Relaxed structures: amorphous SiO2/HfO2 with an oxide layer of 75% Be and 25% Ba

Each slab has the added oxide between SiO2 below and HfO2 above. Learned potentials melted, quenched and relaxed it. DFT then relaxed only its middle, for up to 12 steps.

A slab (Ba2Be6Hf24O104Si24), relaxed in r2SCAN:
160
Lattice="10.5 0 0 0 10.5 0 0 0 28" pbc="T T F"
O 0.076 7.246 5.076
O 2.615 6.814 5.252
O 7.717 6.801 5.605
O 5.443 2.107 5.742
O 3.907 4.44 5.656
O 1.752 9.341 5.717
O 6.523 4.466 5.793
Si 1.427 7.761 5.827
O 3.986 0.092 5.902
O 5.176 6.732 5.894
Si 9.23 7.217 6.005
Si 3.738 6.014 6.084
O 6.92 10.473 6.088
Si 5.208 3.607 6.219
O 9.103 8.836 6.191
Si 5.449 0.635 6.422
Si 6.545 5.991 6.361
Si 2.524 10.424 6.649
O 1.488 1.186 6.875
Si 8.323 10.082 6.858
O 9.539 5.99 7.049
O 9.348 0.839 7.06
O 10.342 3.313 7.089
O 1.266 7.563 7.444
Si 0.108 1.765 7.57
O 3.376 6.123 7.669
O 5.057 3.62 7.836
Si 10.142 4.735 7.869
O 5.37 0.556 8.041
O 6.45 5.825 8.012
O 2.964 9.984 8.168
O 7.96 9.428 8.285
Si 2.001 6.512 8.44
O 1.083 5.178 8.48
Si 5.653 4.68 8.899
Si 4.172 0.146 9.047
O 0.415 1.796 9.169
O 9.302 4.424 9.23
O 9.978 10.107 9.717
O 3.703 1.499 9.846
O 6.687 3.769 9.802
O 2.126 7.336 9.835
Si 8.507 9.521 9.76
O 4.537 5.101 9.995
O 4.623 9.548 10.175
O 8.536 8.02 10.341
O 1.774 10.11 10.348
Si 0.496 0.732 10.432
O 7.609 10.477 10.728
Si 9.723 4.652 10.791
Si 1.754 8.588 10.81
O 10.26 6.155 10.969
Si 3.197 1.729 11.384
Si 7.07 3.735 11.363
O 0.191 3.692 11.539
Si 9.594 7.517 11.453
O 1.572 1.622 11.57
Si 4.392 4.668 11.569
O 0.39 8.454 11.629
O 9.812 1.152 11.68
O 8.318 4.689 11.661
O 3.542 3.292 11.782
Si 4.329 9.472 11.784
Si 8.216 0.856 11.938
O 7.411 2.272 12.004
O 2.954 8.462 11.967
O 3.971 0.515 12.222
O 5.835 4.302 12.224
O 4.011 6.081 12.272
Be 0.31 2.475 12.452
O 5.411 8.617 12.61
Be 2.745 6.923 12.703
O 8.835 7.536 12.849
Be 5.14 7.076 13.11
O 7.913 0.119 13.348
O 1.648 6.527 13.607
O 6.611 6.769 13.895
O 0 2.648 14.005
Hf 7.662 8.684 13.989
Ba 9.666 5.618 14.527
O 4.309 6.894 14.57
O 2.933 1.833 14.853
Be 3.597 3.198 14.942
Ba 7.271 2.352 15.05
O 2.419 4.251 15.176
Si 5.75 6.974 15.288
O 5.053 3.529 15.409
O 8.935 8.49 15.366
Hf 1.264 2.552 15.521
Hf 2.384 6.381 15.463
O 6.114 8.582 15.529
O 2.342 8.393 15.797
O 6.18 6.036 16.484
O 0.731 6.161 16.599
O 0.839 0.836 16.773
O 7.34 0.518 16.893
O 8.33 4.824 16.871
Be 9.192 8.556 16.896
O 3.691 5.886 17.007
O 0.297 3.352 17.241
Hf 1.907 9.579 17.208
O 4.111 10.293 17.249
Hf 4.822 4.175 17.266
Hf 6.069 9.47 17.409
O 0.066 8.61 17.628
O 3.323 2.953 17.742
O 7.917 8.106 17.688
Be 9.433 4.143 17.767
O 5.88 2.632 18.117
Hf 7.44 6.233 18.178
Hf 0.633 6.781 18.499
O 5.508 7.947 18.487
Hf 4.062 1.334 18.561
Hf 0.264 1.709 18.55
O 2.346 8.176 18.637
Hf 7.54 1.546 18.65
O 8.96 2.918 18.678
Hf 3.855 6.898 18.706
O 9.295 0.414 19.03
O 2.161 0.568 19.01
O 5.656 5.339 18.96
O 9.385 5.668 18.951
O 5.864 0.229 19.109
O 2.194 5.614 19.137
O 0.499 1.481 20.72
O 3.99 1.481 20.719
O 7.496 1.476 20.717
O 0.502 6.729 20.701
O 3.986 6.729 20.702
O 7.496 6.723 20.699
O 0.498 4.199 20.912
O 3.997 4.2 20.913
O 7.497 4.194 20.903
O 7.498 9.449 20.896
O 0.5 9.453 20.903
O 3.996 9.454 20.903
Hf 2.248 0.072 21.2
Hf 5.748 0.067 21.195
Hf 9.249 0.066 21.196
Hf 2.247 5.316 21.191
Hf 5.748 5.311 21.186
Hf 9.247 5.31 21.186
Hf 0.497 2.729 22.307
Hf 3.997 2.73 22.306
Hf 7.497 2.727 22.303
Hf 0.499 7.976 22.287
Hf 3.996 7.978 22.288
Hf 7.498 7.975 22.282
O 2.247 1.434 22.682
O 5.748 1.431 22.673
O 9.247 1.429 22.675
O 2.247 3.879 22.726
O 5.751 3.876 22.725
O 9.244 3.874 22.724
O 2.246 6.684 22.666
O 5.746 6.682 22.653
O 9.249 6.679 22.654
O 2.248 9.126 22.719
O 5.75 9.122 22.714
O 9.246 9.12 22.712

A slab (Ba2Be6Hf24O104Si24), relaxed in r2SCAN:
160
Lattice="10.5 0 0 0 10.5 0 0 0 28" pbc="T T F"
O 3.533 9.895 5.144
O 1.272 0.677 5.233
O 3.287 2.171 5.2
O 3.229 7.18 5.494
O 9.991 2.781 5.587
Si 2.821 0.724 5.747
O 2.45 4.68 5.711
O 9.232 0.253 5.936
O 5.011 3.895 5.888
Si 0.002 1.269 5.994
O 7.404 2.807 6.043
Si 3.462 3.5 6.107
Si 3.416 8.642 6.175
Si 2.376 6.126 6.405
Si 8.826 3.444 6.515
O 8.62 5.064 6.614
O 0.836 6.633 6.567
Si 6.089 3.212 6.891
O 1.993 8.897 6.971
O 4.726 8.61 7.108
O 7.237 9.408 7.062
Si 8.752 9.887 7.236
O 6.768 6.92 7.307
O 3.221 0.674 7.353
O 9.786 8.64 7.408
Si 0.744 7.982 7.497
O 0.48 1.343 7.554
O 5.498 1.942 7.713
O 3.233 3.182 7.706
Si 7.53 5.58 7.73
Si 6.188 8.374 7.726
O 6.457 4.384 7.942
O 3.021 6.167 7.92
O 9.069 2.975 8.057
Si 3.953 1.817 8.255
O 8.807 0.345 8.555
Si 9.789 1.639 8.614
O 1.038 7.559 9.031
O 8.352 5.676 9.134
Si 2.562 6.977 9.254
O 6.056 8.474 9.34
O 3.454 8.266 9.61
O 3.99 1.781 9.866
O 10.39 1.657 10.102
O 2.349 6.033 10.548
Si 4.875 8.182 10.453
O 7.776 3.378 10.56
Si 8.181 4.984 10.588
O 4.84 6.588 10.862
O 3.955 4.118 11.208
Si 0.075 0.577 11.336
Si 4.276 2.552 11.281
O 9.489 9.851 11.259
O 9.628 4.985 11.432
O 1.52 10.328 11.376
Si 3.661 5.675 11.5
O 7.242 5.898 11.498
Ba 0.373 7.697 11.742
O 4.899 9.146 11.708
O 5.776 2.441 11.864
Si 7.389 2.539 11.913
Be 8.093 9.852 11.903
O 7.846 1.014 12.296
O 3.276 1.825 12.346
Be 2.478 0.34 12.427
O 7.414 8.531 12.378
Be 7.674 7 12.481
O 10.428 1.414 12.705
Si 9.239 4.765 13.028
O 3.282 6.036 12.995
Be 5.856 8.928 12.957
O 8.082 3.534 13.094
O 8.675 6.22 13.538
O 0.04 4.307 13.849
O 2.632 0.221 13.947
Si 3.253 1.703 14.109
O 5.253 7.699 14.067
O 1.31 7.821 14.083
O 6.078 10.114 14.063
Hf 9.137 1.013 14.179
O 4.734 1.95 14.627
O 2.212 2.873 14.584
O 9.361 9.601 14.563
Be 5.991 1.039 14.696
Hf 3.234 7.24 14.671
Si 0.729 3.375 15.02
Ba 6.251 5.141 15.012
O 7.412 1.687 15.111
O 10.291 2.108 15.345
Hf 0.001 8.248 15.53
Hf 5.825 8.929 15.673
O 3.725 5.694 15.782
O 3.933 8.663 16.073
O 0.841 4.421 16.302
O 1.856 7.328 16.517
O 9.421 6.935 16.628
O 6.811 7.47 16.612
O 6.049 0.173 16.73
O 0.512 9.738 16.739
O 8.558 3.826 16.83
O 3.015 0.572 16.95
O 5.94 3.753 17.043
Hf 7.411 2.205 17.116
Hf 2.458 5.387 17.323
O 2.973 3.299 17.391
Hf 2.45 9.139 17.445
Hf 9.723 5.222 17.537
Si 2.531 1.787 17.877
O 8.777 1.17 18.163
Hf 7.618 7.575 18.438
O 1.085 1.522 18.469
Hf 4.788 3.515 18.565
O 0.896 5.93 18.603
Hf 10.271 10.464 18.554
Hf 5.312 0.031 18.653
O 6.201 1.934 18.788
O 3.77 5.307 18.866
O 3.72 9.259 18.95
O 8.457 5.745 19
O 1.13 8.725 18.98
O 8.978 8.877 18.991
O 6.369 8.952 18.986
O 3.691 1.769 19.074
Be 0.744 7.3 19.438
O 4.928 0.207 20.684
O 10.179 0.197 20.698
O 4.929 3.704 20.685
O 10.181 3.699 20.701
O 4.93 7.206 20.681
O 10.181 7.201 20.702
O 2.401 0.201 20.88
O 7.653 0.21 20.891
O 2.403 3.704 20.883
O 7.655 3.707 20.89
O 2.4 7.204 20.878
O 7.657 7.209 20.89
Hf 3.52 1.954 21.166
Hf 8.771 1.957 21.185
Hf 3.519 5.456 21.165
Hf 8.772 5.457 21.186
Hf 3.519 8.954 21.163
Hf 8.771 8.96 21.184
Hf 0.939 0.2 22.278
Hf 6.18 0.209 22.273
Hf 0.94 3.701 22.28
Hf 6.181 3.708 22.273
Hf 0.939 7.202 22.28
Hf 6.181 7.209 22.27
O 4.89 1.961 22.641
O 4.888 5.461 22.639
O 4.888 8.958 22.637
O 2.09 1.95 22.697
O 7.331 1.96 22.708
O 10.148 1.951 22.654
O 10.144 5.449 22.658
O 2.087 5.455 22.698
O 7.328 5.459 22.702
O 2.088 8.949 22.698
O 7.328 8.96 22.703
O 10.144 8.957 22.657

A slab (Ba2Be6Hf24O104Si24), relaxed in r2SCAN:
160
Lattice="10.5 0 0 0 10.5 0 0 0 28" pbc="T T F"
O 6.418 1.572 5.356
O 6.151 4.342 5.382
O 4.098 6.416 5.357
O 1.29 6.825 5.402
O 8.534 3.008 5.529
O 9.166 7.465 5.502
O 7.341 9.453 5.663
O 0.769 2.7 5.928
Si 6.956 3.012 5.926
O 6.619 6.899 5.933
O 4.811 10.078 5.921
O 10.021 4.987 5.991
Si 5.498 5.743 5.989
Si 6.309 0.128 6.115
Si 10.364 6.546 6.132
Si 2.75 7.057 6.096
Si 7.791 7.989 6.216
Si 9.867 3.431 6.337
O 2.774 8.665 6.327
O 2.642 0.963 6.386
Si 3.431 10.082 6.75
Si 2.055 2.389 6.884
O 3.116 3.634 6.905
O 5.06 5.32 7.496
O 2.64 6.227 7.49
O 6.863 2.955 7.559
O 6.517 0.387 7.7
O 10.346 6.828 7.743
Si 3.524 4.917 7.849
O 8.091 8.083 7.824
O 9.66 3.035 7.911
O 1.585 2.335 8.443
O 3.594 10.123 8.356
Si 6.589 1.735 8.586
Si 9.029 7.041 8.663
O 8.13 5.674 8.837
Si 0.281 3.129 9.084
O 5.082 2.225 9.156
O 3.559 4.576 9.404
O 0.615 4.553 9.633
Si 3.913 9.722 9.872
O 7.428 1.553 9.962
Si 4.654 3.522 10.025
O 9.707 7.582 10.016
O 6.463 7.047 10.137
O 5.493 9.471 10.097
O 10.121 2.152 10.175
Si 7.145 5.572 10.203
O 6.002 4.413 10.258
O 3.166 8.488 10.594
O 7.977 9.306 10.591
O 0.089 10.031 10.599
O 3.393 0.457 10.791
Si 6.589 8.524 10.791
Ba 1.549 6.383 10.873
Si 9.495 8.878 11.02
Si 10.436 1.026 11.234
O 3.708 3.029 11.265
Si 7.548 1.445 11.613
Si 2.942 1.67 11.719
O 7.92 5.438 11.667
O 1.333 1.568 11.948
O 9.047 0.895 12.091
Be 3.077 8.992 12.072
O 7.629 2.952 12.21
O 6.304 0.723 12.301
O 6.526 8.148 12.398
O 9.685 8.342 12.471
Si 8.149 4.295 12.86
O 1.894 8.657 12.896
O 4.375 9.391 12.93
Be 5.048 0.43 13.16
O 3.619 1.423 13.171
O 9.672 4.486 13.386
O 1.732 5.523 13.376
O 4.501 6.7 13.404
Si 5.258 8.11 13.402
Be 0.673 4.467 13.81
O 7.191 4.561 14.211
Ba 8.699 7.171 14.203
Si 1.759 8.74 14.477
O 4.273 4.07 14.709
Hf 3.145 5.893 14.656
O 5.178 0.635 14.802
O 5.916 8.421 14.893
O 1.328 3.693 15.036
O 1.538 10.276 15.041
Hf 3.799 2.138 15.055
O 0.538 7.836 15.09
O 2.992 7.971 15.27
Be 5.639 9.882 15.469
Hf 6.132 4.419 15.898
O 4.696 5.921 16.446
O 7.204 6.117 16.488
O 5.146 2.656 16.59
O 2.048 5.901 16.577
O 2.633 1.721 16.7
O 10.022 5.87 16.73
O 9.898 9.426 16.708
Hf 0.872 0.459 16.762
O 10.249 2.284 16.8
Hf 0.781 4.164 16.844
Hf 5.883 7.615 16.997
O 5.902 9.663 16.953
Hf 0.856 7.654 17.091
O 7.611 3.855 17.426
O 1.868 9.636 17.829
Be 6.033 0.367 17.873
O 7.532 0.721 18.077
Hf 8.563 5.833 18.063
Hf 8.791 2.374 18.19
Hf 3.853 2.505 18.191
O 2.3 3.958 18.162
Hf 3.435 5.807 18.187
O 7.525 7.791 18.184
Hf 8.689 9.466 18.248
O 2.231 7.409 18.643
O 4.817 7.385 18.637
O 10.043 0.592 18.709
O 4.84 0.797 18.709
O 9.882 4.142 18.67
O 4.791 4.225 18.71
O 9.969 7.614 18.65
Be 2.593 8.895 18.965
O 3.525 2.347 20.315
O 8.775 2.346 20.318
O 3.525 5.849 20.315
O 8.775 5.847 20.317
O 3.526 9.346 20.314
O 8.775 9.345 20.317
O 0.802 2.344 20.517
O 6.054 2.346 20.513
O 0.803 5.843 20.515
O 6.054 5.845 20.512
O 0.803 9.344 20.514
O 6.053 9.346 20.511
Hf 4.942 0.597 20.799
Hf 10.192 0.592 20.802
Hf 4.942 4.096 20.798
Hf 10.191 4.093 20.803
Hf 4.941 7.596 20.797
Hf 10.191 7.593 20.802
Hf 2.278 2.343 21.902
Hf 7.527 2.344 21.902
Hf 2.279 5.843 21.902
Hf 7.528 5.845 21.902
Hf 2.28 9.342 21.901
Hf 7.527 9.345 21.901
O 1.133 0.592 22.327
O 3.575 0.595 22.271
O 6.382 0.596 22.324
O 8.824 0.594 22.275
O 1.133 4.093 22.33
O 3.574 4.095 22.27
O 6.383 4.097 22.326
O 8.823 4.096 22.276
O 1.135 7.593 22.327
O 3.575 7.596 22.273
O 6.383 7.596 22.324
O 8.824 7.596 22.277

A slab (Ba2Be6Hf24O104Si24), relaxed in r2SCAN:
160
Lattice="10.5 0 0 0 10.5 0 0 0 28" pbc="T T F"
O 2.559 4.74 5.393
O 4.433 6.752 5.407
O 5.259 4.156 5.463
O 10.474 4.151 5.73
Si 4.066 5.213 5.841
O 2.59 8.597 5.84
O 5.955 1.586 5.948
O 5.133 9.379 5.903
O 7.864 3.404 6.141
O 10.284 9.016 6.118
Si 4.122 8.143 6.246
Si 6.244 3.152 6.327
Si 1.242 4.993 6.345
O 0.971 6.608 6.376
O 7.634 10.082 6.404
Si 1.165 8.214 6.547
Si 6.064 0.06 6.561
Si 9.262 3.897 6.805
Si 8.955 9.348 7.043
O 3.843 5.244 7.44
O 9.126 5.378 7.447
O 8.441 7.936 7.617
O 4.256 7.725 7.844
O 5.896 3.523 7.873
O 1.379 4.453 7.896
O 9.848 2.943 8.02
O 5.434 0.229 8.061
O 1.408 8.662 8.081
O 6.817 6.023 8.221
Si 8.358 6.497 8.297
O 9.446 10.3 8.257
Si 3.867 6.323 8.634
Si 6.134 4.733 8.934
Si 0.545 3.571 8.994
O 7.528 1.22 9.313
O 2.499 6.633 9.417
Si 5.993 0.693 9.525
Si 2.024 8.205 9.471
Si 8.923 0.438 9.62
O 1.542 2.426 9.668
O 4.861 5.583 9.69
O 8.465 6.697 9.948
O 10.485 4.494 10.129
O 3.2 9.141 10.105
O 5.163 1.895 10.24
O 6.767 3.936 10.173
O 9.93 1.339 10.459
O 8.63 9.659 10.545
O 6.058 10.047 10.664
O 1.068 8.345 10.8
Si 0.926 1.647 10.964
Si 5.841 3.031 11.178
O 1.76 0.35 11.447
Be 4.994 5.617 11.438
Si 7.792 6.801 11.47
Si 2.283 9.336 11.492
Si 7.386 9.721 11.569
O 4.66 3.988 11.746
O 6.482 5.911 11.768
Ba 0.914 5.757 11.898
O 7.221 8.218 12.028
O 0.84 2.549 12.303
O 3.739 6.05 12.368
O 6.679 2.622 12.473
O 9.057 6.518 12.468
O 7.754 0.319 12.689
Be 3.542 4.503 12.68
O 2.856 8.653 12.792
Be 3.596 7.377 13.297
Si 7.009 1.461 13.6
O 2.614 3.786 13.608
Si 1.552 2.556 13.778
Si 9.11 6.331 14.143
O 5.684 0.837 14.226
O 2.29 1.128 14.166
O 8.886 4.744 14.251
Ba 6.066 5.128 14.377
O 7.758 7.09 14.63
O 7.888 2.296 14.739
O 0.017 6.909 14.689
O 4.138 7.149 14.679
O 0.345 2.834 14.86
Be 9.235 3.402 14.911
O 0.125 10.358 14.855
Si 1.654 0.023 15.241
O 7.622 9.949 15.368
Be 6.1 10.426 15.418
Be 9.214 10.245 15.56
O 2.28 9.158 15.954
O 5.528 9.111 16.292
Hf 7.434 8.089 16.351
O 1.979 0.983 16.626
O 5.663 3.643 16.561
O 9.167 3.561 16.594
Hf 3.991 7.615 16.57
O 9.373 8.924 16.564
O 2.198 6.498 16.723
O 5.826 6.553 16.701
Hf 0.341 7.45 16.732
O 9.246 1.012 16.761
O 5.725 1.084 16.767
O 2.305 3.518 16.77
O 9.074 6.453 16.838
Hf 7.462 2.326 16.988
Hf 0.437 2.478 17.033
Hf 4.036 2.533 17.153
Hf 9.114 5.046 18.234
Hf 2.231 5.076 18.209
Hf 5.776 5.152 18.22
O 3.88 9.071 18.224
O 7.402 9.091 18.235
Hf 5.658 10.163 18.224
O 0.588 9.024 18.261
Hf 2.191 10.174 18.25
Hf 9.236 10.156 18.272
O 7.422 3.796 18.366
O 0.427 3.896 18.417
O 3.903 1.124 18.639
O 4.047 3.865 18.561
O 0.454 6.363 18.605
O 3.982 6.364 18.576
O 0.466 1.115 18.687
O 7.486 1.097 18.666
O 7.433 6.274 18.782
O 2.203 5.212 20.334
O 5.705 5.213 20.334
O 9.206 5.212 20.333
O 2.205 10.461 20.336
O 5.703 10.462 20.336
O 9.207 10.461 20.336
O 2.205 2.487 20.528
O 5.705 2.487 20.53
O 9.202 2.488 20.528
O 2.204 7.739 20.526
O 5.705 7.739 20.529
O 9.204 7.738 20.528
Hf 0.453 1.372 20.818
Hf 3.954 1.372 20.819
Hf 7.453 1.373 20.819
Hf 0.453 6.623 20.816
Hf 3.954 6.623 20.817
Hf 7.454 6.623 20.817
Hf 2.205 3.958 21.917
Hf 5.705 3.959 21.918
Hf 9.204 3.959 21.917
Hf 2.204 9.208 21.918
Hf 5.705 9.209 21.919
Hf 9.206 9.208 21.919
O 0.455 0.003 22.293
O 3.954 0.002 22.294
O 7.454 0.001 22.293
O 0.453 2.811 22.34
O 3.954 2.812 22.343
O 7.454 2.811 22.346
O 0.453 5.253 22.291
O 3.953 5.253 22.291
O 7.456 5.252 22.29
O 0.455 8.06 22.342
O 3.953 8.061 22.343
O 7.455 8.06 22.345

A slab (Ba2Be6Hf24O104Si24), relaxed in r2SCAN:
160
Lattice="10.5 0 0 0 10.5 0 0 0 28" pbc="T T F"
O 8.712 0.802 5.337
O 3.571 0.845 5.504
O 0.924 1.578 5.451
O 3.072 6.178 5.492
O 9.361 3.34 5.579
O 2.744 3.464 5.593
O 6.132 10.405 5.735
O 8.337 8.736 5.778
Si 9.87 1.815 5.916
O 0.664 5.128 5.9
Si 2.43 1.911 6.021
O 8.807 6.131 5.988
O 4.128 8.732 5.962
Si 2.249 4.91 6.141
Si 7.721 10.218 6.08
Si 9.651 4.77 6.322
Si 4.583 10.281 6.262
Si 3.612 7.319 6.549
Si 8.448 7.494 6.819
O 4.711 6.505 7.427
O 9.931 1.533 7.52
O 7.008 7.413 7.512
O 2.51 1.845 7.648
O 2.352 7.602 7.558
O 7.852 10.403 7.693
O 2.392 4.998 7.766
O 4.439 0.126 7.865
O 9.295 4.494 7.895
O 9.434 7.773 8.096
O 7.606 2.42 8.189
O 6.715 4.896 8.277
Si 6.062 6.389 8.287
Si 8.604 1.15 8.374
Si 7.96 3.932 8.647
Si 2.115 6.365 8.597
Si 3.667 1.329 8.666
O 4.771 2.489 9.042
O 0.728 6.578 9.379
Si 10.045 7.65 9.554
O 3.18 6.313 9.84
O 5.751 6.852 9.806
O 3.012 0.591 9.9
O 8.941 0.817 9.903
O 0.01 9.142 9.96
O 8.416 3.908 10.185
Si 4.522 3.029 10.644
Si 4.558 6.1 10.624
O 5.032 4.556 10.721
O 8.997 7.187 10.696
Si 9.907 10.384 10.796
O 2.901 3.108 10.954
Si 2.226 0.184 11.209
O 0.719 0.761 11.182
O 0.428 4.369 11.202
Si 9.332 4.157 11.479
O 2.452 9.078 11.545
O 5.351 2.154 11.75
Si 1.822 3.85 11.977
O 9.178 9.921 12.138
O 4.596 6.676 12.155
Si 8.528 6.951 12.236
O 8.504 5.303 12.319
Be 5.598 7.846 12.547
O 3.013 0.629 12.567
O 9.17 3.001 12.581
O 2.598 5.098 12.619
O 7.096 7.581 12.661
O 4.962 9.265 12.675
Si 3.361 9.512 12.893
Be 10.376 2.253 13.138
O 1.291 2.799 13.078
O 7.15 0.546 13.193
Si 6.016 1.808 13.236
Be 3.941 5.593 13.196
O 9.429 7.345 13.487
Si 8.723 0.08 13.584
O 6.713 3.078 13.86
O 9.862 1.141 14.025
Be 5.747 10.058 13.966
O 5.045 1.004 14.273
Ba 1.386 6.91 14.331
O 2.748 9.091 14.272
Hf 8.31 4.147 14.46
O 4.335 5.503 14.608
O 8.614 9.515 14.747
O 10.159 4.9 14.823
O 7.131 5.664 14.829
Hf 7.808 7.72 14.938
O 6.003 8.858 14.901
Ba 2.065 1.199 15.034
Hf 5.456 5.555 16.197
O 3.424 2.86 16.492
O 8.553 3.757 16.455
O 9.037 7.086 16.527
O 6.576 7.282 16.595
O 3.873 0.001 16.735
O 6.492 0.215 16.701
O 5.939 3.618 16.71
Hf 10.172 5.22 16.826
O 4.101 7.161 16.759
O 1.3 6.419 16.905
Hf 5.321 8.931 16.911
Hf 5.147 1.781 17.015
O 9.695 0.043 17.247
O 0.788 3.818 17.555
Be 10.322 9.239 17.849
Be 10.309 1.316 17.902
O 1.347 1.395 17.969
O 1.345 8.933 17.979
Hf 2.686 7.058 18.146
Hf 7.84 0.158 18.243
Hf 2.536 3.355 18.179
Hf 7.538 3.692 18.228
O 6.551 5.459 18.284
Hf 7.827 7.1 18.252
Hf 2.65 10.426 18.344
O 6.682 8.897 18.441
O 6.607 1.884 18.5
O 3.436 5.199 18.595
O 3.905 1.73 18.749
O 9.152 1.901 18.749
O 9.1 5.334 18.662
O 3.904 8.775 18.736
O 9.21 8.7 18.785
O 2.675 0.04 20.391
O 7.927 0.034 20.389
O 2.675 3.527 20.382
O 7.93 3.545 20.381
O 2.681 7.016 20.388
O 7.933 7.045 20.38
O 5.199 0.037 20.585
O 10.454 0.036 20.596
O 5.204 3.536 20.569
O 10.452 3.538 20.583
O 5.206 7.033 20.571
O 10.46 7.039 20.58
Hf 4.083 1.788 20.871
Hf 9.341 1.788 20.874
Hf 4.085 5.283 20.865
Hf 9.34 5.291 20.867
Hf 4.092 8.782 20.869
Hf 9.34 8.786 20.878
Hf 1.425 0.034 21.979
Hf 6.672 0.038 21.97
Hf 1.424 3.534 21.97
Hf 6.669 3.54 21.962
Hf 1.424 7.03 21.972
Hf 6.674 7.036 21.962
O 2.714 1.787 22.348
O 7.96 1.794 22.336
O 2.714 5.274 22.342
O 7.961 5.295 22.332
O 2.716 8.778 22.336
O 7.964 8.787 22.345
O 0.273 1.789 22.404
O 5.521 1.793 22.395
O 0.271 5.289 22.4
O 5.519 5.287 22.391
O 0.275 8.78 22.409
O 5.525 8.784 22.393

A slab (Ba2Be6Hf24O104Si24), relaxed in r2SCAN:
160
Lattice="10.5 0 0 0 10.5 0 0 0 28" pbc="T T F"
O 4.519 5.859 5.103
O 6.736 7.377 5.242
O 4.384 8.617 5.205
O 4.951 3.143 5.438
O 5.227 0.574 5.64
O 8.844 5.83 5.58
Si 5.155 7.275 5.626
O 8.979 3.137 5.779
O 2.621 10.382 5.892
O 0.638 4.596 6.037
Si 4.517 4.554 6.094
Si 4.161 9.939 6.111
Si 8.043 7.101 6.177
O 9.036 8.365 6.239
O 8.569 0.456 6.286
O 1.422 2.11 6.347
Si 9.541 4.578 6.296
Si 5.426 1.963 6.455
Si 8.461 1.982 6.801
O 3.075 4.313 6.787
Si 1.598 0.597 6.928
Si 1.624 3.633 6.901
O 6.899 2.22 7.02
Si 9.264 9.726 7.075
O 0.322 10.137 7.12
O 5.689 4.797 7.201
O 5.017 7.252 7.252
O 7.51 6.721 7.675
O 4.508 1.939 7.809
O 4.37 9.854 7.751
O 9.303 4.631 7.929
Si 6.006 6.187 7.973
O 9.339 2.092 8.182
O 2.257 0.732 8.406
O 1.1 3.578 8.454
O 8.564 9.489 8.543
Si 3.866 0.668 8.592
Si 10.008 3.449 8.815
O 5.828 6.299 9.523
O 4.201 0.388 10.136
Si 9.079 9.319 10.093
O 10.374 8.274 10.187
O 9.66 3.494 10.422
O 9.665 0.224 10.749
O 2.533 8.692 10.755
O 7.798 8.799 10.89
O 1.827 0.676 10.952
Si 6.233 5.763 10.98
O 7.799 5.203 11.073
O 5.192 4.571 11.204
Si 3.126 10.182 11.16
Si 1.062 8.204 11.304
Si 8.396 3.771 11.579
Ba 1.875 3.424 11.682
Si 0.416 0.405 11.783
O 7.117 2.841 11.867
O 1.155 6.724 11.997
O 6.161 7.022 11.983
Be 5.79 3.593 12.176
Si 7.127 8.306 12.307
O 0.671 9.376 12.408
O 3.7 10.262 12.643
O 0.549 1.567 12.847
O 9.226 3.757 13.008
O 6.284 9.443 13.007
O 8.383 7.785 13.198
Be 5.119 10.319 13.352
O 5.096 3.819 13.545
O 2.495 5.034 13.645
Si 1.508 6.325 13.574
O 2.409 7.572 14.109
Be 4.003 4.745 14.347
O 5.191 0.97 14.391
O 8.989 1.379 14.496
Si 9.09 2.956 14.451
O 0.17 6.329 14.464
Ba 1.893 0.001 14.747
O 4.68 6.262 14.947
Hf 9.226 7.653 14.924
Hf 5.671 2.647 15.036
O 9.94 9.445 15.041
O 7.686 3.413 15.285
O 10.427 3.518 15.29
Si 3.516 7.347 15.263
Be 9.084 0.181 15.388
O 3.94 8.876 15.541
O 3.899 3.635 15.631
O 7.401 7.457 15.807
Be 6.05 6.55 15.982
O 2.798 6.873 16.708
O 8.46 0.122 16.824
O 6.231 5.167 16.843
Si 10.424 3.879 16.866
O 2.265 1.532 17.111
O 5.737 2.453 17.152
O 9.402 5.138 17.165
O 5.635 10.07 17.209
O 5.506 7.502 17.291
O 9.419 8.02 17.356
Hf 7.334 8.965 17.419
O 9.399 2.723 17.465
Hf 3.313 3.2 17.459
Hf 7.483 3.662 17.487
O 1.392 4.296 17.537
Hf 3.939 8.87 17.574
O 1.871 9.184 17.599
Be 0.316 8.685 18.012
O 3.878 4.929 18.532
Hf 2.308 6.197 18.528
Hf 5.667 6.034 18.649
Hf 5.652 0.949 18.695
Hf 9.111 0.958 18.67
Hf 9.049 6.454 18.653
Hf 1.857 0.487 18.784
O 0 9.992 18.823
O 7.477 5.01 18.997
O 0.507 7.182 19.042
O 7.365 7.531 19.046
O 3.859 10.295 18.98
O 3.998 2.3 19.149
O 7.387 2.283 19.098
O 3.818 7.433 19.147
O 7.401 10.227 19.058
O 0.452 1.956 19.253
O 2.164 1.02 20.811
O 5.656 1.018 20.812
O 9.15 1.018 20.813
O 2.16 6.276 20.786
O 5.653 6.271 20.79
O 9.152 6.273 20.787
O 2.16 3.547 20.996
O 5.656 3.544 21.006
O 9.156 3.544 21.001
O 2.162 8.803 20.984
O 5.665 8.801 20.987
O 9.16 8.802 20.985
Hf 0.408 2.432 21.293
Hf 3.907 2.429 21.298
Hf 7.405 2.43 21.299
Hf 0.411 7.686 21.264
Hf 3.912 7.684 21.266
Hf 7.41 7.683 21.268
Hf 2.159 5.025 22.375
Hf 5.656 5.025 22.382
Hf 9.157 5.024 22.377
Hf 2.163 10.262 22.388
Hf 5.663 10.262 22.391
Hf 9.161 10.262 22.39
O 0.407 6.316 22.736
O 3.905 6.316 22.743
O 7.405 6.317 22.745
O 0.41 1.058 22.763
O 3.909 1.056 22.772
O 7.405 1.058 22.773
O 0.41 3.877 22.811
O 3.904 3.874 22.818
O 7.408 3.877 22.817
O 0.412 9.114 22.802
O 3.914 9.113 22.802
O 7.414 9.113 22.807
